Relaxed point defects in SrWN3 (P21/c)

Each is one defect in a periodic cell, named by the atoms that it adds and removes. Nearby atoms may have rearranged, and its site needn't be the most stable one. Unless it was free, the lattice is the bulk crystal's, which may come from another functional.

N in place of one Sr atom (N49Sr15W16, charge +2, atomic moments summing to 0.6 μB), loosely relaxed in r2SCAN+rVV10:
80
Lattice="-6.027 0 -9.4394 7.0988 -10.0485 -0.0069 -7.0988 -10.0485 0.0069" pbc="T T T"
N -6.537 -14.813 -9.073
N -6.475 -4.783 -9.06
N -6.459 -9.85 -9.033
N 0.935 -9.484 -8.875
Sr -3.954 -8.532 -8.643
Sr -10.792 -8.362 -8.598
Sr -3.926 -3.58 -8.591
Sr -4.026 -13.594 -8.501
N -1.396 -7.739 -8.093
N -1.42 -12.767 -8.004
N -8.593 -12.725 -8.04
N -8.36 -7.697 -8.009
N -3.242 -15.818 -7.553
W -7.187 -13.969 -7.539
W -7.055 -9.032 -7.481
N -3.494 -5.815 -7.475
W -7.102 -3.961 -7.521
N -3.311 -10.68 -7.433
W 0.008 -8.791 -7.441
N -10.442 -10.526 -7.337
N -5.878 -13.067 -6.762
N -5.715 -3.136 -6.785
W -1.882 -16.525 -6.686
W -9.069 -11.452 -6.669
W -1.915 -11.461 -6.688
N -5.639 -8.294 -6.706
W -2.042 -6.477 -6.701
N 1.27 -7.629 -6.371
N -0.524 -10.119 -6.281
N -0.52 -15.262 -6.16
N -0.801 -5.13 -6.245
N -7.642 -10.263 -6.128
N -5.326 -17.011 -5.596
Sr -5.097 -10.985 -5.584
Sr -5.183 -6.099 -5.569
Sr 2.019 -11.153 -5.547
N -2.547 -17.405 -5.152
N -2.522 -12.272 -5.125
N -2.562 -7.354 -5.144
N -2.593 -2.249 -5.145
N -3.255 -18.055 -4.366
N -3.435 -12.664 -4.302
N -3.439 -7.843 -4.325
N -3.508 -2.743 -4.346
Sr -0.831 -4.04 -3.952
Sr -0.92 -14.096 -3.865
Sr -7.961 -9.241 -3.79
Sr -0.906 -9.039 -3.77
N 1.608 -9.837 -3.308
N -5.49 -4.863 -3.301
N -5.531 -14.74 -3.198
N -5.461 -9.89 -3.203
W -4.101 -13.578 -2.801
W 3.037 -8.652 -2.791
W -4.099 -3.6 -2.815
N -0.281 -17.032 -2.743
N -0.303 -11.925 -2.748
W -4.068 -8.598 -2.742
N -0.332 -6.834 -2.735
N -7.397 -11.876 -2.598
N -2.656 -4.332 -2.08
W 1.056 -16.156 -1.959
N -2.734 -14.414 -2.038
W 1.085 -11.138 -1.964
N 4.369 -9.49 -1.953
N -2.691 -9.4 -1.968
W 1.081 -6.069 -1.982
W -6.009 -11.081 -1.835
N 2.48 -7.354 -1.53
N 2.445 -12.419 -1.445
N -4.609 -12.31 -1.423
N -4.592 -7.307 -1.436
Sr -2.085 -16.586 -0.947
Sr 4.905 -11.757 -0.888
Sr -2.062 -11.601 -0.867
Sr -2.062 -6.47 -0.881
N 0.388 -15.331 -0.435
N 0.457 -10.308 -0.436
N 0.465 -5.28 -0.419
N -6.685 -10.216 -0.275

N in place of one Sr atom (N49Sr15W16, charge -2, atomic moments summing to 0.7 μB), loosely relaxed in r2SCAN+rVV10:
80
Lattice="-6.027 0 -9.4394 7.0988 -10.0485 -0.0069 -7.0988 -10.0485 0.0069" pbc="T T T"
N -6.483 -14.791 -9.041
N -6.486 -9.883 -9.003
N 0.517 -9.891 -9.036
N -6.481 -4.817 -8.971
Sr -3.947 -8.509 -8.576
Sr -4.031 -13.426 -8.535
Sr -11.073 -8.526 -8.502
Sr -3.978 -3.505 -8.522
N -2.573 -15.486 -8.273
N -8.589 -12.799 -8.026
N -1.4 -12.734 -7.975
N -8.534 -7.875 -7.951
N -1.429 -7.715 -7.997
W -7.149 -13.988 -7.5
W -7.108 -9.053 -7.463
W -0.063 -9.022 -7.493
W -7.154 -3.987 -7.463
N -10.443 -10.696 -7.378
N -3.342 -10.661 -7.393
N -3.443 -5.713 -7.402
N -3.492 -15.598 -7.248
N 1.35 -8.278 -6.773
W -1.882 -16.538 -6.664
N -5.881 -13.011 -6.743
N -5.721 -8.219 -6.707
W -2.006 -6.46 -6.657
N -5.785 -3.146 -6.707
W -9.057 -11.531 -6.644
W -1.962 -11.492 -6.622
N -0.723 -5.133 -6.187
N -0.543 -15.311 -6.056
N -7.656 -10.297 -6.104
N -0.575 -10.26 -6.083
Sr 1.949 -10.987 -5.59
Sr -5.101 -10.985 -5.526
Sr -5.156 -6.065 -5.539
N -2.518 -17.408 -5.155
N -2.59 -12.321 -5.089
N -2.576 -7.289 -5.09
N -2.578 -2.322 -5.124
N -3.346 -17.936 -4.324
N -3.488 -7.776 -4.276
N -3.56 -2.724 -4.342
N -3.494 -12.751 -4.243
Sr -0.806 -4.114 -3.895
Sr -0.953 -14.114 -3.818
Sr -8.026 -9.094 -3.814
Sr -0.889 -8.961 -3.831
N 1.592 -9.838 -3.285
N -5.486 -4.852 -3.257
N -5.493 -9.835 -3.232
N -5.538 -14.808 -3.128
W 3.037 -8.628 -2.802
W -4.094 -3.583 -2.79
N -0.319 -16.974 -2.655
W -4.104 -13.618 -2.724
N -7.382 -11.954 -2.672
N -0.289 -11.971 -2.682
W -4.076 -8.614 -2.735
N -0.379 -6.841 -2.586
N -2.652 -4.347 -2.1
N -2.706 -14.44 -1.981
N 4.385 -9.489 -2.006
N -2.679 -9.438 -2.002
W 1.077 -16.159 -1.905
W -6.019 -11.122 -1.889
W 1.087 -11.125 -1.937
W 1.069 -6.092 -1.879
N 2.493 -7.353 -1.462
N 2.492 -12.361 -1.432
N -4.612 -12.346 -1.36
N -4.633 -7.36 -1.378
Sr 5.001 -11.651 -0.873
Sr -2.084 -11.611 -0.853
Sr -2.096 -16.596 -0.831
Sr -2.184 -6.453 -0.745
N 0.46 -15.294 -0.394
N -6.664 -10.302 -0.357
N 0.463 -10.316 -0.393
N 0.511 -5.286 -0.297

N in place of one Sr atom (N49Sr15W16, charge -4, atomic moments summing to 0.7 μB), loosely relaxed in r2SCAN+rVV10:
80
Lattice="-6.027 0 -9.4394 7.0988 -10.0485 -0.0069 -7.0988 -10.0485 0.0069" pbc="T T T"
N -6.362 -9.847 -9.053
N 0.476 -9.794 -9.135
N -6.375 -14.882 -9.007
N -6.464 -4.823 -8.997
Sr -3.96 -13.633 -8.502
Sr -10.908 -8.676 -8.534
Sr -3.846 -8.41 -8.49
Sr -3.774 -3.601 -8.479
N -8.239 -12.627 -8.226
N -1.378 -12.778 -7.994
N -8.406 -7.894 -7.992
N -1.28 -7.56 -7.817
N -3.109 -15.807 -7.664
W -7.055 -14.049 -7.456
N -10.346 -10.956 -7.507
W -7.036 -9.149 -7.476
W 0.016 -8.962 -7.513
N -3.56 -5.929 -7.544
W -7.084 -3.981 -7.471
N -3.28 -10.638 -7.399
N -5.727 -13.088 -6.751
N 1.534 -8.431 -6.811
W -1.874 -16.611 -6.704
W -8.992 -11.791 -6.659
W -1.907 -11.486 -6.651
N -5.702 -3.164 -6.709
N -5.69 -8.351 -6.616
W -2.023 -6.164 -6.608
N -1.84 -4.046 -6.403
N -7.611 -10.459 -6.212
N -0.133 -5.484 -6.177
N -0.534 -10.238 -6.141
N -7.612 -5.279 -6.13
Sr 2.091 -10.969 -5.651
Sr -5.057 -11.049 -5.557
Sr -5.179 -6.113 -5.578
N -2.507 -17.488 -5.189
N -2.524 -12.325 -5.115
N -2.521 -7.016 -5.018
N -2.709 -1.884 -4.903
N -3.363 -17.932 -4.324
N -3.432 -7.635 -4.282
N -3.408 -12.744 -4.239
N -3.455 -2.626 -4.135
Sr -0.836 -4.187 -3.968
Sr -8.088 -9.254 -3.901
Sr -0.793 -8.851 -3.941
Sr -0.907 -14.126 -3.842
N -5.408 -9.854 -3.268
N 1.623 -9.834 -3.328
N -5.47 -4.888 -3.29
N -5.491 -14.777 -3.137
W -4.009 -8.583 -2.796
W 3.052 -8.63 -2.803
N -0.265 -17.093 -2.722
W -4.048 -13.609 -2.725
N -7.317 -11.977 -2.715
N -0.22 -12.009 -2.693
W -4.072 -3.619 -2.729
N -0.312 -6.828 -2.616
N -2.561 -9.362 -2.108
W 1.105 -16.226 -1.96
N -2.673 -14.477 -1.978
W 1.162 -11.146 -1.971
N 4.38 -9.531 -2.012
N -2.631 -4.405 -2.012
W -5.983 -11.11 -1.915
W 1.127 -6.071 -1.892
N -4.576 -12.337 -1.364
N -4.574 -7.404 -1.389
N 2.54 -7.338 -1.448
N 2.49 -12.426 -1.347
Sr 5.036 -11.686 -0.903
Sr -2.021 -11.525 -0.934
Sr -1.998 -16.649 -0.821
Sr -2.091 -6.529 -0.791
N 0.558 -10.278 -0.462
N 0.459 -15.409 -0.439
N -6.691 -10.251 -0.426
N 0.521 -5.282 -0.333

N in place of one W atom (N49Sr16W15, charge +1, atomic moments summing to 1.4 μB), loosely relaxed in r2SCAN+rVV10:
80
Lattice="-6.027 0 -9.4394 7.0988 -10.0485 -0.0069 -7.0988 -10.0485 0.0069" pbc="T T T"
N -6.486 -9.769 -9.055
N -6.506 -4.743 -9.1
N -6.509 -14.859 -9.029
N 0.731 -10 -9.016
Sr -3.951 -8.507 -8.571
Sr -3.862 -3.63 -8.634
Sr -3.909 -13.548 -8.541
Sr -11.154 -8.379 -8.473
N -8.539 -12.777 -8
N -1.334 -12.644 -7.996
N -8.528 -7.721 -8.003
N -3.144 -5.934 -7.664
N -1.067 -8.03 -7.587
W -7.124 -14.013 -7.5
N -3.395 -10.701 -7.484
W -7.123 -8.968 -7.51
W -7.077 -3.91 -7.542
N -3.419 -15.78 -7.395
N -10.402 -10.588 -7.444
N -5.737 -13.188 -6.76
N -0.162 -8.77 -6.823
N -5.634 -3.188 -6.788
W -1.958 -16.505 -6.665
W -9.066 -11.472 -6.669
W -1.93 -11.318 -6.722
N 1.043 -8.405 -6.66
N -5.737 -8.156 -6.74
W -1.862 -6.57 -6.597
N -0.594 -9.938 -6.254
N -0.568 -15.225 -6.219
N -7.636 -10.261 -6.171
N -0.522 -5.254 -6.153
Sr 1.928 -10.954 -5.716
Sr -5.179 -16.142 -5.564
Sr -5.129 -11.033 -5.615
Sr -5.094 -5.979 -5.649
N -2.533 -17.358 -5.124
N -2.452 -12.131 -5.131
N -2.612 -2.253 -5.146
N -2.584 -7.206 -5.023
N -3.345 -12.701 -4.352
N -3.47 -17.849 -4.338
N -3.522 -2.731 -4.332
N -3.519 -7.679 -4.24
Sr -0.881 -14.054 -3.891
Sr -8.027 -9.083 -3.861
Sr -0.945 -4.063 -3.886
Sr -0.923 -9.084 -3.811
N -5.435 -14.849 -3.34
N -5.488 -9.86 -3.296
N 1.621 -9.844 -3.306
N -5.516 -4.862 -3.312
W -4.012 -13.632 -2.866
W 3.017 -8.608 -2.788
N -0.261 -6.889 -2.752
W -4.135 -3.592 -2.808
N -7.37 -11.964 -2.716
N -0.335 -11.89 -2.706
W -4.119 -8.586 -2.738
N -0.319 -17.01 -2.632
N -2.68 -14.507 -2.083
N -2.731 -4.39 -2.053
W -5.958 -11.174 -1.997
W 1.073 -11.106 -1.952
N -2.713 -9.392 -2.019
N 4.397 -9.418 -2
W 1.112 -6.064 -1.982
W 1.063 -16.151 -1.928
N -4.57 -12.406 -1.485
N 2.436 -12.386 -1.443
N -4.65 -7.354 -1.362
N 2.49 -7.318 -1.447
Sr 4.949 -11.658 -0.938
Sr -2.079 -6.56 -0.888
Sr -2.08 -16.652 -0.778
Sr -2.089 -11.543 -0.842
N 0.441 -5.221 -0.472
N 0.457 -15.299 -0.396
N -6.618 -10.379 -0.389
N 0.453 -10.246 -0.431

N in place of one W atom (N49Sr16W15, charge +3), loosely relaxed in r2SCAN+rVV10:
80
Lattice="-6.027 0 -9.4394 7.0988 -10.0485 -0.0069 -7.0988 -10.0485 0.0069" pbc="T T T"
N -6.484 -9.77 -9.062
N -6.487 -4.727 -9.119
N -6.504 -14.874 -9.023
N 0.702 -9.929 -8.891
Sr -3.959 -8.518 -8.595
Sr -3.836 -3.684 -8.64
Sr -3.94 -13.545 -8.519
Sr -11.014 -8.26 -8.386
N -8.551 -12.793 -8.002
N -1.297 -12.605 -8.02
N -8.486 -7.669 -7.973
N -3.162 -5.969 -7.666
N -1.058 -8.038 -7.6
W -7.05 -3.881 -7.557
W -7.138 -14.026 -7.498
N -3.377 -10.706 -7.501
N -10.434 -10.594 -7.523
W -7.125 -8.97 -7.509
N -3.379 -15.755 -7.361
N -0.143 -8.761 -6.852
N -5.597 -3.155 -6.837
N -5.769 -13.193 -6.739
W -9.103 -11.472 -6.711
W -1.91 -11.31 -6.733
N 1.072 -8.407 -6.75
N -5.722 -8.211 -6.717
W -1.907 -16.454 -6.628
W -1.875 -6.59 -6.594
N -0.556 -9.924 -6.29
N -0.522 -15.173 -6.208
N -7.669 -10.278 -6.204
N -0.535 -5.275 -6.157
Sr 1.947 -10.954 -5.696
Sr -5.176 -16.131 -5.559
Sr -5.126 -11.017 -5.648
Sr -5.113 -6.01 -5.65
N -2.438 -12.142 -5.15
N -2.661 -2.241 -5.176
N -2.498 -17.324 -5.094
N -2.608 -7.239 -5.017
N -3.328 -12.698 -4.37
N -3.548 -2.748 -4.365
N -3.422 -17.848 -4.325
N -3.525 -7.714 -4.228
Sr -0.855 -14.04 -3.883
Sr -8.041 -9.081 -3.896
Sr -0.956 -4.069 -3.898
Sr -0.921 -9.094 -3.808
N -5.433 -14.821 -3.35
N -5.505 -9.906 -3.273
N 1.642 -9.834 -3.3
N -5.531 -4.919 -3.316
W -4.007 -13.619 -2.89
W 3.045 -8.615 -2.776
N -0.246 -6.88 -2.778
W -4.166 -3.627 -2.847
N -0.348 -11.847 -2.75
W -4.113 -8.6 -2.709
N -0.306 -17.077 -2.571
N -7.378 -11.939 -2.613
N -2.694 -14.475 -2.061
N -2.743 -4.376 -2.074
W 1.069 -11.106 -1.97
N -2.713 -9.407 -2.006
N 4.417 -9.435 -1.974
W 1.118 -6.056 -1.994
W 1.067 -16.184 -1.905
W -5.967 -11.129 -1.939
N 2.381 -12.44 -1.475
N -4.597 -12.341 -1.542
N 2.493 -7.315 -1.464
N -4.638 -7.379 -1.328
Sr 4.795 -11.759 -0.99
Sr -2.05 -6.533 -0.899
Sr -2.095 -16.647 -0.766
Sr -2.05 -11.551 -0.835
N 0.455 -5.206 -0.489
N 0.462 -15.302 -0.384
N 0.442 -10.252 -0.44
N -6.822 -10.415 -0.246

N in place of one W atom (N49Sr16W15, charge -1), loosely relaxed in r2SCAN+rVV10:
80
Lattice="-6.027 0 -9.4394 7.0988 -10.0485 -0.0069 -7.0988 -10.0485 0.0069" pbc="T T T"
N 0.225 -9.327 -9.248
N -6.458 -14.87 -9
N -6.445 -9.794 -9.03
N -6.462 -4.892 -9.034
Sr -3.871 -8.551 -8.568
Sr -10.858 -8.44 -8.637
Sr -3.779 -3.733 -8.611
Sr -3.886 -13.494 -8.472
N 0.241 -8.527 -8.086
N -8.496 -12.814 -7.968
N -1.25 -12.773 -7.96
N -0.995 -7.887 -8.028
N -8.414 -7.695 -7.993
N -3.105 -5.977 -7.585
W -7.104 -14.057 -7.466
W -7.048 -8.969 -7.486
W -6.994 -3.985 -7.503
N -3.315 -15.729 -7.408
N -10.291 -10.595 -7.434
N -3.246 -10.634 -7.406
N 1.221 -8.315 -7.288
N -5.518 -3.26 -6.802
N -5.757 -13.2 -6.684
N -5.659 -8.154 -6.733
W -1.745 -6.699 -6.681
W -1.897 -16.499 -6.646
W -8.978 -11.478 -6.641
W -1.898 -11.531 -6.558
N -0.502 -15.262 -6.124
N -7.555 -10.259 -6.134
N -0.526 -5.316 -6.119
Sr 1.819 -10.893 -5.898
N -0.63 -10.437 -5.921
Sr -5.171 -16.186 -5.649
Sr -5.018 -11.001 -5.56
Sr -4.992 -5.989 -5.616
N -2.555 -17.394 -5.163
N -2.738 -12.491 -5.161
N -2.507 -7.443 -5.164
N -2.538 -2.236 -5.113
N -3.574 -17.879 -4.461
N -3.447 -7.882 -4.357
N -3.485 -2.665 -4.316
N -3.526 -12.788 -4.167
Sr -8.002 -9.068 -3.851
Sr -1.037 -14.103 -3.805
Sr -0.967 -9.164 -3.831
Sr -0.886 -3.911 -3.83
N 1.549 -9.933 -3.354
N -5.532 -14.842 -3.315
N 1.6 -14.82 -3.334
N -5.55 -9.842 -3.152
W 2.928 -8.649 -2.9
W -4.114 -8.6 -2.769
W -4.085 -3.542 -2.797
N -0.32 -16.904 -2.701
N -0.289 -6.947 -2.75
W -4.202 -13.565 -2.649
N -0.372 -11.998 -2.582
N -0.426 -1.735 -2.44
N 4.34 -9.44 -2.202
N -2.706 -4.419 -2.097
W 1.077 -16.074 -1.97
W 1.094 -6.119 -1.996
N -2.862 -14.448 -1.862
W 1.053 -11.152 -1.939
N -2.764 -9.405 -1.936
W -6.148 -10.966 -1.683
N 2.489 -7.384 -1.51
N -4.597 -7.248 -1.496
N 2.472 -12.367 -1.402
N -4.771 -12.254 -1.292
Sr -2.107 -16.706 -0.86
Sr -2.048 -6.549 -0.908
Sr -2.138 -11.561 -0.788
Sr 4.853 -11.368 -0.677
N 0.498 -15.258 -0.404
N 0.492 -10.258 -0.417
N 0.475 -5.343 -0.432
N -6.772 -9.917 -0.19

N in place of one W atom (N49Sr16W15, charge -3), loosely relaxed in r2SCAN+rVV10:
80
Lattice="-6.027 0 -9.4394 7.0988 -10.0485 -0.0069 -7.0988 -10.0485 0.0069" pbc="T T T"
N -6.496 -14.815 -9.106
N -6.477 -9.819 -9.026
N -6.531 -4.936 -8.995
Sr -11.096 -8.54 -8.686
Sr -3.85 -13.432 -8.602
Sr -3.897 -3.591 -8.608
Sr -3.911 -8.474 -8.462
N -1.267 -12.73 -8.058
N -8.542 -12.762 -7.993
N -8.542 -7.786 -8.029
N -1.549 -7.72 -7.878
W -7.102 -14.023 -7.551
N -3.278 -15.644 -7.529
W -7.127 -8.99 -7.504
W -7.09 -3.999 -7.502
N -10.526 -10.655 -7.354
N -3.381 -5.609 -7.372
N -3.26 -10.626 -7.338
N 0.809 -8.643 -7.003
N -5.69 -13.203 -6.828
N -5.635 -3.293 -6.759
W -1.958 -16.517 -6.711
W -9.107 -11.492 -6.664
N -5.796 -8.137 -6.689
W -1.955 -6.466 -6.666
N -5.638 -17.867 -6.567
W -1.928 -11.608 -6.57
N -7.681 -10.271 -6.175
N -0.395 -5.282 -6.233
N -0.579 -15.298 -6.137
N -0.656 -10.63 -5.759
Sr 1.784 -11.165 -5.621
Sr -5.08 -11.094 -5.645
Sr -5.075 -5.95 -5.566
Sr -4.917 -15.516 -5.52
N -2.803 -12.726 -5.326
N -2.658 -17.291 -5.183
N -2.551 -2.311 -5.135
N -2.616 -7.122 -5.016
N -3.646 -17.708 -4.413
N -3.556 -13.113 -4.331
N -3.471 -2.728 -4.301
N -3.469 -7.748 -4.247
Sr -7.913 -9.044 -3.912
Sr -1.038 -9.027 -3.921
Sr -1.026 -14.203 -3.799
Sr -0.953 -4.072 -3.828
N -5.437 -9.909 -3.455
N 1.615 -14.789 -3.286
N 1.551 -9.871 -3.334
N -5.611 -14.897 -3.179
W 2.953 -8.594 -2.888
N -0.287 -16.893 -2.816
W -4.134 -8.647 -2.793
W -4.124 -13.727 -2.672
N -7.449 -11.946 -2.677
W -4.071 -3.535 -2.749
N -0.275 -12.06 -2.609
N -0.359 -6.978 -2.627
N 4.411 -9.389 -2.271
W 1.089 -16.119 -1.985
W -5.996 -11.131 -2.01
N -2.733 -9.466 -2.016
N -2.732 -4.444 -2.021
N -2.787 -14.645 -1.921
W 1.074 -11.117 -1.936
W 1.049 -6.187 -1.889
N -4.642 -7.324 -1.453
N -4.586 -12.379 -1.385
N 2.548 -12.264 -1.418
N 2.476 -7.443 -1.435
Sr -2.101 -11.589 -0.86
Sr -2.149 -6.611 -0.883
Sr -1.941 -16.988 -0.734
Sr 5.167 -11.229 -0.736
N -6.631 -9.976 -0.707
N 0.461 -15.286 -0.458
N 0.471 -10.263 -0.407
N 0.45 -5.405 -0.327
N -0.322 -19.23 -0.083

N in place of one W atom (N49Sr16W15, charge +2, atomic moments summing to 0.7 μB), loosely relaxed in r2SCAN+rVV10:
80
Lattice="-6.027 0 -9.4394 7.0988 -10.0485 -0.0069 -7.0988 -10.0485 0.0069" pbc="T T T"
N -6.485 -9.758 -9.058
N -6.496 -4.741 -9.11
N -6.503 -14.869 -9.02
N 0.747 -9.974 -8.915
Sr -3.951 -8.513 -8.584
Sr -3.849 -3.667 -8.643
Sr -3.925 -13.558 -8.537
Sr -11.065 -8.271 -8.413
N -8.548 -12.783 -8.002
N -1.313 -12.625 -8.018
N -8.493 -7.681 -7.978
N -3.148 -5.954 -7.664
N -1.053 -8.029 -7.588
W -7.058 -3.892 -7.554
W -7.136 -14.019 -7.497
N -3.377 -10.702 -7.504
N -10.403 -10.575 -7.509
W -7.116 -8.969 -7.503
N -3.397 -15.762 -7.363
N -5.752 -13.191 -6.755
N -0.146 -8.768 -6.835
N -5.612 -3.159 -6.824
W -9.086 -11.466 -6.694
W -1.914 -11.314 -6.737
N 1.072 -8.417 -6.714
N -5.716 -8.197 -6.718
W -1.926 -16.473 -6.634
W -1.868 -6.582 -6.594
N -0.573 -9.933 -6.266
N -0.537 -15.19 -6.209
N -7.65 -10.271 -6.181
N -0.531 -5.263 -6.15
Sr 1.946 -10.947 -5.72
Sr -5.1 -6.003 -5.654
Sr -5.119 -11.018 -5.649
Sr -5.176 -16.142 -5.549
N -2.649 -2.234 -5.166
N -2.504 -17.337 -5.099
N -2.447 -12.132 -5.149
N -2.593 -7.217 -5.018
N -3.337 -12.693 -4.366
N -3.541 -2.741 -4.353
N -3.436 -17.853 -4.324
N -3.518 -7.694 -4.231
Sr -0.866 -14.031 -3.89
Sr -8.049 -9.097 -3.867
Sr -0.957 -4.063 -3.901
Sr -0.92 -9.083 -3.814
N -5.436 -14.817 -3.348
N -5.484 -9.903 -3.281
N 1.624 -9.835 -3.312
N -5.528 -4.9 -3.318
W -4.001 -13.621 -2.883
W 3.025 -8.612 -2.782
N -0.257 -6.872 -2.768
W -4.161 -3.613 -2.836
N -0.365 -11.849 -2.734
W -4.111 -8.593 -2.724
N -0.305 -17.071 -2.592
N -7.392 -11.935 -2.647
N -2.684 -14.497 -2.082
N -2.74 -4.375 -2.07
W -5.959 -11.16 -1.975
W 1.052 -11.097 -1.968
N -2.706 -9.393 -2.014
N 4.391 -9.434 -1.972
W 1.12 -6.055 -1.997
W 1.065 -16.177 -1.915
N -4.579 -12.365 -1.513
N 2.38 -12.422 -1.473
N 2.491 -7.313 -1.456
N -4.637 -7.372 -1.34
Sr 4.822 -11.739 -0.972
Sr -2.064 -6.54 -0.889
Sr -2.083 -16.649 -0.766
Sr -2.072 -11.534 -0.833
N 0.446 -5.213 -0.488
N 0.458 -15.312 -0.388
N 0.444 -10.247 -0.436
N -6.778 -10.498 -0.291

N in place of one W atom (N49Sr16W15, charge -2, atomic moments summing to 0.7 μB), loosely relaxed in r2SCAN+rVV10:
80
Lattice="-6.027 0 -9.4394 7.0988 -10.0485 -0.0069 -7.0988 -10.0485 0.0069" pbc="T T T"
N -6.485 -14.807 -9.101
N -6.476 -9.823 -9.031
N -6.527 -4.918 -9.012
Sr -11.04 -8.512 -8.671
Sr -3.856 -13.428 -8.598
Sr -3.884 -3.633 -8.595
Sr -3.894 -8.476 -8.474
N -1.264 -12.723 -8.055
N -8.549 -12.769 -7.994
N -8.539 -7.78 -8.031
N -1.501 -7.732 -7.878
N -3.284 -15.652 -7.531
W -7.102 -14.019 -7.549
W -7.128 -8.995 -7.51
W -7.083 -3.993 -7.509
N -10.523 -10.644 -7.363
N -3.366 -5.662 -7.397
N -3.263 -10.625 -7.34
N 0.806 -8.59 -6.99
N -5.696 -13.201 -6.809
N -5.621 -3.3 -6.769
W -1.954 -16.511 -6.711
W -9.114 -11.495 -6.666
N -5.791 -8.152 -6.694
W -1.93 -6.483 -6.667
W -1.918 -11.586 -6.577
N -5.659 -17.836 -6.505
N -7.687 -10.276 -6.183
N -0.386 -5.286 -6.236
N -0.574 -15.291 -6.147
N -0.635 -10.585 -5.806
Sr 1.796 -11.177 -5.62
Sr -5.088 -11.073 -5.643
Sr -5.073 -5.962 -5.578
Sr -4.892 -15.479 -5.514
N -2.779 -12.691 -5.304
N -2.645 -17.283 -5.177
N -2.564 -2.317 -5.14
N -2.612 -7.15 -5.025
N -3.622 -17.712 -4.401
N -3.546 -13.076 -4.32
N -3.47 -7.776 -4.263
N -3.482 -2.74 -4.307
Sr -7.957 -9.008 -3.947
Sr -1.024 -9.047 -3.912
Sr -1.018 -14.191 -3.808
Sr -0.968 -4.105 -3.845
N -5.497 -9.894 -3.412
N 1.6 -14.812 -3.291
N 1.559 -9.867 -3.336
N -5.597 -14.884 -3.185
W 2.959 -8.596 -2.88
N -0.315 -16.904 -2.761
W -4.126 -8.653 -2.794
W -4.087 -3.548 -2.759
W -4.125 -13.709 -2.676
N -7.424 -11.975 -2.689
N -0.279 -12.043 -2.63
N -0.356 -6.965 -2.646
N 4.415 -9.394 -2.255
W 1.086 -16.126 -1.977
W -5.997 -11.142 -2.011
N -2.745 -9.479 -2.009
N -2.738 -4.433 -2.021
N -2.792 -14.604 -1.899
W 1.075 -11.115 -1.944
W 1.05 -6.179 -1.899
N -4.644 -7.341 -1.455
N -4.628 -12.365 -1.381
N 2.539 -12.276 -1.429
N 2.481 -7.427 -1.44
Sr -2.075 -11.6 -0.851
Sr -2.137 -6.591 -0.884
Sr 5.087 -11.329 -0.801
Sr -2.01 -16.888 -0.738
N -6.62 -10.024 -0.627
N 0.477 -15.292 -0.442
N 0.471 -10.268 -0.412
N 0.451 -5.395 -0.342
N -0.361 -19.321 -0.066

N in place of one W atom (N49Sr16W15, charge -4, atomic moments summing to 0.6 μB), loosely relaxed in r2SCAN+rVV10:
80
Lattice="-6.027 0 -9.4394 7.0988 -10.0485 -0.0069 -7.0988 -10.0485 0.0069" pbc="T T T"
N -6.49 -14.846 -9.123
N -6.489 -9.813 -9.024
N -6.568 -4.957 -9.01
Sr -3.841 -13.452 -8.639
Sr -11.268 -8.529 -8.571
Sr -3.9 -3.568 -8.628
Sr -3.924 -8.451 -8.457
N -1.301 -12.746 -8.084
N -8.522 -12.754 -8.048
N -8.566 -7.796 -8.011
N -1.578 -7.702 -7.828
W -7.095 -14.006 -7.589
N -3.256 -15.622 -7.519
W -7.146 -8.991 -7.497
W -7.115 -4.007 -7.523
N -10.494 -10.713 -7.415
N -3.41 -5.598 -7.404
N -3.278 -10.598 -7.336
N -5.671 -13.188 -6.879
N -5.655 -3.288 -6.806
W -1.95 -16.508 -6.699
W -9.091 -11.523 -6.684
N -5.814 -8.13 -6.688
W -1.968 -6.41 -6.659
N -5.707 -17.623 -6.577
W -1.955 -11.617 -6.59
N 1.425 -8.733 -6.356
N -7.687 -10.281 -6.173
N -0.456 -5.17 -6.227
N -0.565 -15.293 -6.129
N -0.665 -10.669 -5.791
Sr -5.084 -11.11 -5.657
Sr 1.783 -11.165 -5.628
Sr -5.077 -5.924 -5.589
Sr -4.938 -15.458 -5.546
N -2.821 -12.743 -5.343
N -2.662 -17.263 -5.163
N -2.546 -2.354 -5.158
N -2.64 -7.016 -4.991
N -3.628 -17.678 -4.37
N -3.568 -13.119 -4.337
N -3.454 -2.779 -4.317
N -3.486 -7.691 -4.248
Sr -0.965 -8.937 -4.074
Sr -7.925 -9.042 -3.919
Sr -1.029 -14.213 -3.79
Sr -0.983 -4.111 -3.821
N -5.422 -9.915 -3.469
N 1.605 -14.802 -3.293
N 1.562 -9.874 -3.315
N -5.623 -14.901 -3.171
W 2.957 -8.587 -2.872
N -0.279 -16.914 -2.817
W -4.115 -8.648 -2.817
W -4.076 -3.556 -2.758
W -4.132 -13.733 -2.674
N -0.366 -1.938 -2.717
N -0.288 -12.064 -2.619
N -0.352 -6.985 -2.618
N 4.415 -9.394 -2.266
N -2.659 -9.434 -2.116
W 1.105 -16.148 -1.992
W -6.014 -11.143 -2.043
N -2.765 -4.484 -1.995
N -2.791 -14.652 -1.933
W 1.058 -11.118 -1.937
W 1.053 -6.19 -1.881
N -4.57 -12.373 -1.393
N 2.53 -12.278 -1.444
N -4.653 -7.38 -1.436
N 2.482 -7.441 -1.412
Sr -2.124 -11.534 -0.891
Sr -2.168 -6.67 -0.878
Sr 5.166 -11.24 -0.753
Sr -1.89 -17.081 -0.691
N -6.677 -10.013 -0.743
N 0.47 -15.316 -0.472
N 0.46 -10.275 -0.396
N 0.429 -5.414 -0.329
N -0.375 -19.277 -0.089
